Relaxed crystal structures

TaNbO4 (C2/m), relaxed in r2SCAN:
{"group": "C2/m", "cell": {"a": 13.19, "b": 3.872, "c": 6.874, "beta": 112.17}, "sites": [["Ta", "4i", 0.1939, 0, 0.267], ["Nb", "4i", 0.088, 0, 0.6561], ["O", "4i", 0.0657, 0, 0.3334], ["O", "4i", 0.1378, 0, 0.9872], ["O", "4i", 0.2678, 0, 0.6558], ["O", "4i", 0.359, 0, 0.3294]]}

TaNbO4 (I41/a), relaxed in r2SCAN:
{"group": "I4_1/a", "origin": 2, "cell": {"a": 13.682, "c": 6.012}, "sites": [["Ta", "16f", 0.1155, 0.1247, 0.4767], ["Nb", "16f", 0.1338, 0.1255, 0.0287], ["O", "16f", 0.9878, 0.126, 0.9805], ["O", "16f", 0.9744, 0.1244, 0.507], ["O", "16f", 0.274, 0.1251, 0.9939], ["O", "16f", 0.263, 0.1251, 0.5139]]}

NbO2 (I41/a), relaxed in r2SCAN:
{"group": "I4_1/a", "origin": 2, "cell": {"a": 13.728, "c": 5.99}, "sites": [["Nb", "16f", 0.114, 0.1244, 0.4738], ["Nb", "16f", 0.1345, 0.1249, 0.0296], ["O", "16f", 0.9873, 0.1258, 0.9896], ["O", "16f", 0.9742, 0.1243, 0.503], ["O", "16f", 0.2738, 0.125, 0.9988], ["O", "16f", 0.2629, 0.1249, 0.5074]]}

ScTaO4 (C2/m), relaxed in r2SCAN:
{"group": "C2/m", "cell": {"a": 12.808, "b": 3.869, "c": 6.936, "beta": 106.55}, "sites": [["Ta", "4i", 0.1913, 0, 0.2784], ["Sc", "4i", 0.0993, 0, 0.7042], ["O", "4i", 0.0664, 0, 0.3817], ["O", "4i", 0.1272, 0, 1.0133], ["O", "4i", 0.2741, 0, 0.6525], ["O", "4i", 0.3473, 0, 0.2841]]}
